Relaxed structures: La5In3

Films of La5In3 with (101) faces were cut to different thicknesses. Each has the bulk's composition, and bare surfaces. The in-plane lattice was held at the bulk's, and all atoms relaxed.

La5In3 (I4/mcm), relaxed in PBEsol:
{"group": "I4/mcm", "cell": {"a": 12.741, "c": 6.12}, "sites": [["In", "4a", 0, 0, 0.25], ["In", "8h", 0.1616, 0.3384, 0.5], ["La", "4b", 0, 0.5, 0.25], ["La", "16k", 0.0851, 0.2226, 0]]}

The (101) surface of La5In3 (I4/mcm), 5.5 Å film, relaxed in r2SCAN:
16
Lattice="9.6852 -0.0149 0 -1.0166 9.6317 0 0 0 17.5774" pbc="T T F"
La 1.182 2.655 6.776
La 7.127 0.992 7.066
La 4.803 4.595 7.368
La 1.208 6.39 7.425
In 4.304 7.832 7.549
In -0.532 9.281 7.477
In 8.229 3.993 8.01
La 3.475 0.759 8.513
La 7.2 7.05 9.065
In 2.446 3.815 9.568
In 5.354 9.608 10.029
In 0.505 8.174 10.101
La 9.467 1.418 10.153
La 5.872 3.213 10.209
La 3.547 6.817 10.512
La -0.192 5.169 10.802

The (101) surface of La5In3 (I4/mcm), 5.5 Å film, relaxed in PBEsol:
16
Lattice="9.5148 0 0 -0.9842 9.4637 0 0 0 17.5774" pbc="T T F"
La 1.2 2.585 6.833
La 6.958 1.007 7.113
La 4.683 4.475 7.375
La 1.197 6.217 7.451
In 4.228 7.684 7.531
In -0.562 9.067 7.489
In 8.089 3.96 7.985
La 3.42 0.786 8.421
La 7.079 6.903 9.156
In 2.41 3.73 9.592
In 6.271 0.006 10.047
La 9.302 1.473 10.126
In 0.562 8.086 10.088
La 5.816 3.215 10.203
La 3.541 6.683 10.464
La -0.216 5.104 10.745

The (101) surface of La5In3 (I4/mcm), 8.3 Å film, relaxed in r2SCAN:
24
Lattice="9.6852 -0.0149 0 -1.0166 9.6317 0 0 0 20.3358" pbc="T T F"
La 1.261 2.675 6.88
La 4.834 4.395 7.112
In 4.235 7.596 7.057
La 7.076 0.786 7.419
La 1.09 6.268 7.478
In -0.478 9.227 7.465
In 8.204 4.108 7.906
La 3.723 0.561 8.35
La 7.048 7.207 9.146
In 2.587 3.686 9.638
La 9.476 1.604 10.134
La 5.914 3.535 10.168
La 3.625 6.878 10.202
In 0.447 8.23 10.168
In 6.408 0.242 10.698
La -0.236 5.057 11.19
La 3.183 1.049 11.986
In 6.247 5.872 12.43
La 3.06 4.406 12.917
In 1.535 7.412 12.871
La 8.114 8.651 12.857
La 6.881 2.55 13.224
In 0.442 2.3 13.279
La 4.523 8.45 13.455

The (101) surface of La5In3 (I4/mcm), 8.3 Å film, relaxed in PBEsol:
24
Lattice="9.5148 0 0 -0.9842 9.4637 0 0 0 20.3358" pbc="T T F"
La 1.289 2.574 6.936
In 4.217 7.475 7.096
La 4.71 4.252 7.179
La 6.988 0.791 7.48
In -0.418 8.987 7.474
La 1.182 6.064 7.592
In 8.084 4.045 7.913
La 3.697 0.582 8.419
La 6.941 7.056 9.153
In 2.547 3.629 9.669
La 9.323 1.602 10.108
La 5.839 3.509 10.168
La 3.581 6.777 10.228
In 0.462 8.1 10.168
In 6.298 0.247 10.667
La -0.262 4.972 11.183
La 3.149 1.076 11.917
In 6.14 5.797 12.423
La 7.878 8.605 12.743
La 3.016 4.371 12.856
In 1.436 7.316 12.862
In 0.436 2.306 13.239
La 6.695 2.463 13.156
La 4.395 8.351 13.399

The (101) surface of La5In3 (I4/mcm), 11.0 Å film, relaxed in r2SCAN:
32
Lattice="9.6852 -0.0149 0 -1.0166 9.6317 0 0 0 23.0942" pbc="T T F"
La 1.239 2.673 6.768
La 4.847 4.402 7.077
In 4.259 7.576 7.124
La 7.047 0.76 7.425
La 1.108 6.29 7.431
In -0.513 9.249 7.433
In 8.248 4.081 7.863
La 3.673 0.571 8.245
La 7.08 7.182 9.087
In 2.583 3.684 9.547
La 5.889 3.537 10.004
La 9.507 1.598 10.125
In 0.51 8.238 10.108
La 3.65 6.924 10.324
In 6.316 0.21 10.656
La -0.137 4.997 11.063
La 3.134 1.017 12.031
In 6.365 5.789 12.438
La 8.014 8.708 12.771
La 3.174 4.401 12.969
In 1.47 7.409 12.986
La 6.793 2.463 13.091
In 0.413 2.33 13.547
La 4.585 8.45 14.007
La 9.009 5.428 14.849
In 4.433 1.918 15.231
La 5.634 5.24 15.669
In 2.492 6.397 15.662
La 0.872 9.356 15.663
La 7.835 1.597 16.017
In 7.406 8.055 15.97
La 1.757 3.341 16.326

The (101) surface of La5In3 (I4/mcm), 11.0 Å film, relaxed in PBEsol:
32
Lattice="9.5148 0 0 -0.9842 9.4637 0 0 0 23.0942" pbc="T T F"
La 1.286 2.534 6.886
La 4.732 4.217 7.17
In 4.241 7.411 7.199
La 6.97 0.733 7.531
In -0.435 8.97 7.506
La 1.191 6.05 7.565
In 8.137 3.981 7.912
La 3.671 0.543 8.395
La 6.96 7.007 9.17
In 2.535 3.574 9.63
La 5.797 3.46 10.027
La 9.323 1.534 10.177
In 0.531 8.066 10.163
La 3.622 6.746 10.38
In 6.217 0.175 10.692
La -0.18 4.883 11.077
La 3.132 1.032 12.017
In 6.251 5.74 12.402
La 7.861 8.633 12.714
La 3.145 4.381 12.917
In 1.438 7.313 12.931
La 6.671 2.455 13.068
In 0.418 2.341 13.464
La 4.523 8.372 13.925
La 8.797 5.372 14.7
In 4.331 1.935 15.182
La 0.778 9.329 15.529
La 5.498 5.182 15.563
In 2.404 6.409 15.589
La 7.736 1.699 15.925
In 7.243 7.968 15.895
La 1.667 3.382 16.208

The (101) surface of La5In3 (I4/mcm), 13.8 Å film, relaxed in r2SCAN:
40
Lattice="9.6852 -0.0149 0 -1.0166 9.6317 0 0 0 25.8527" pbc="T T F"
La 1.263 2.702 6.806
La 4.825 4.404 7.05
In 4.265 7.574 7.082
La 7.073 0.768 7.377
La 1.104 6.32 7.365
In -0.503 9.259 7.412
In 8.24 4.078 7.823
La 3.686 0.554 8.23
La 7.081 7.172 9.007
In 2.593 3.699 9.575
La 5.871 3.51 9.973
La -0.157 1.627 10.122
In 0.498 8.242 10.075
La 3.636 6.901 10.294
In 6.337 0.176 10.597
La -0.147 5.025 11.012
La 3.149 1.024 11.986
In 6.358 5.78 12.364
La 7.982 8.676 12.724
La 6.782 2.481 12.926
In 1.491 7.371 12.926
La 3.135 4.33 13.129
In 0.423 2.415 13.488
La 4.692 8.348 13.867
La 9.013 5.484 14.84
In 4.535 1.8 15.256
La 0.802 9.456 15.559
La 5.634 5.122 15.73
In 2.461 6.473 15.778
La 7.9 1.681 15.88
In 7.41 8.072 16.277
La 1.732 3.278 16.845
La 4.17 8.834 17.622
In 8.22 4.096 18.029
In 3.575 5.582 18.441
La 5.049 2.593 18.476
La 0.486 6.877 18.488
In 2.423 0.52 18.771
La 8.897 0.733 18.803
La 6.556 6.646 19.047

The (101) surface of La5In3 (I4/mcm), 13.8 Å film, relaxed in PBEsol:
40
Lattice="9.5148 0 0 -0.9842 9.4637 0 0 0 25.8527" pbc="T T F"
La 1.318 2.545 6.964
La 4.735 4.238 7.188
In 4.246 7.433 7.188
La 7.011 0.739 7.531
In -0.411 8.974 7.523
La 1.205 6.06 7.579
In 8.14 3.986 7.922
La 3.691 0.546 8.437
La 6.974 7.008 9.156
In 2.557 3.6 9.703
La 5.792 3.409 10.024
La -0.145 1.56 10.218
In 0.533 8.072 10.18
La 3.635 6.736 10.365
In 6.277 0.132 10.687
La -0.17 4.919 11.084
La 3.181 1.024 12.022
In 6.276 5.747 12.365
La 7.896 8.628 12.763
La 6.725 2.513 12.926
In 1.486 7.256 12.926
La 3.171 4.31 13.09
In 0.473 2.401 13.488
La 4.626 8.297 13.831
La 8.847 5.367 14.768
In 4.403 1.821 15.165
La 0.745 9.34 15.488
La 5.504 5.045 15.635
In 2.395 6.393 15.672
La 7.713 1.678 15.828
In 7.253 7.943 16.15
La 1.655 3.226 16.697
La 4.098 8.756 17.416
In 8.043 4.073 17.93
La 4.931 2.615 18.322
In 3.391 5.548 18.33
La 0.325 6.854 18.273
In 2.36 0.557 18.664
La 8.646 0.712 18.665
La 6.332 6.602 18.889
